Relaxed point defects in TiSi2 (Fddd)

Each is one defect in a periodic cell, named by the atoms that it adds and removes. Nearby atoms may have rearranged, and its site needn't be the most stable one. Unless it was free, the lattice is the bulk crystal's, which may come from another functional.

Ir in place of one Ti atom (IrSi32Ti15), relaxed in r2SCAN:
48
Lattice="-4.7774 8.2286 0 -4.7774 -8.2286 0 4.7774 0 8.5234" pbc="T T T"
Si -1.837 -0.367 1.035
Si -6.524 2.424 1.035
Ir -4.18 -7.2 1.065
Si -4.18 -4.341 1.065
Ti -6.569 -3.086 1.074
Ti -1.792 -3.086 1.057
Si -4.18 -1.752 1.065
Si -6.524 -0.367 1.096
Ti -4.18 1.029 1.065
Si -1.837 2.424 1.096
Si -4.18 3.81 1.065
Si -4.18 6.398 1.065
Si -2.982 -6.43 3.175
Si -2.987 -3.833 3.195
Si -5.373 -2.368 3.21
Si -0.596 -2.339 3.195
Ti -2.966 -1.014 3.183
Si -5.39 0.327 3.195
Si -0.601 0.258 3.175
Si -2.97 1.73 3.195
Ti -5.394 3.071 3.183
Ti -0.588 3.103 3.202
Si -2.987 4.425 3.21
Ti -2.995 7.183 3.202
Ti -1.792 -7.21 5.327
Si -1.792 -4.419 5.327
Ti -4.176 -3.086 5.327
Ti 0.593 -3.086 5.327
Si -1.792 -1.753 5.327
Si -4.175 -0.294 5.333
Si 0.592 -0.294 5.321
Ti -1.792 1.039 5.327
Si -4.185 2.351 5.333
Si 0.602 2.351 5.321
Si -1.792 3.794 5.327
Si -1.792 6.492 5.327
Si 1.79 -2.368 7.444
Si -0.596 4.425 7.444
Si -0.601 -6.43 7.479
Si -0.596 -3.833 7.46
Si -2.987 -2.339 7.46
Ti -0.617 -1.014 7.471
Si -2.982 0.258 7.479
Si 1.807 0.327 7.46
Si -0.613 1.73 7.46
Ti -2.995 3.103 7.452
Ti 1.811 3.071 7.471
Ti -0.588 7.183 7.452

Ir in place of one Si atom (IrSi31Ti16), relaxed in r2SCAN:
48
Lattice="-4.7774 8.2286 0 -4.7774 -8.2286 0 4.7774 0 8.5234" pbc="T T T"
Si -1.741 2.394 1.048
Ti -4.18 -7.202 1.065
Ir -4.18 -4.423 1.065
Ti -6.552 -3.1 1.064
Ti -1.809 -3.1 1.066
Si -4.18 -1.818 1.065
Si -6.556 -0.314 1.069
Si -1.805 -0.314 1.062
Ti -4.18 1.036 1.065
Si -6.62 2.394 1.083
Si -4.18 3.791 1.065
Si -4.18 6.496 1.065
Si -2.98 -6.496 3.209
Si -3.027 -3.807 3.215
Si -5.355 -2.368 3.213
Si -0.608 -2.374 3.189
Ti -2.987 -1.014 3.193
Si -5.369 0.32 3.196
Si -0.598 0.315 3.196
Si -2.979 1.747 3.181
Ti -5.378 3.084 3.191
Ti -0.603 3.079 3.248
Si -2.982 4.415 3.19
Ti -2.987 7.188 3.195
Ti -1.792 -7.204 5.327
Si -1.792 -4.413 5.327
Ti 0.598 -3.078 5.299
Si -1.792 -1.74 5.327
Si -4.186 -0.315 5.328
Si 0.603 -0.315 5.327
Ti -1.792 1.043 5.327
Si -4.192 2.371 5.304
Si -1.792 3.846 5.327
Si -1.792 6.496 5.327
Ti -4.181 -3.078 5.355
Si 0.609 2.371 5.351
Si -0.603 -6.496 7.445
Si -0.556 -3.807 7.44
Si 1.772 -2.368 7.442
Ti -2.98 3.079 7.407
Si -2.975 -2.374 7.466
Ti -0.596 -1.014 7.461
Si -2.985 0.315 7.458
Si 1.786 0.32 7.458
Si -0.604 1.747 7.474
Ti 1.795 3.084 7.463
Si -0.601 4.415 7.464
Ti -0.596 7.188 7.46
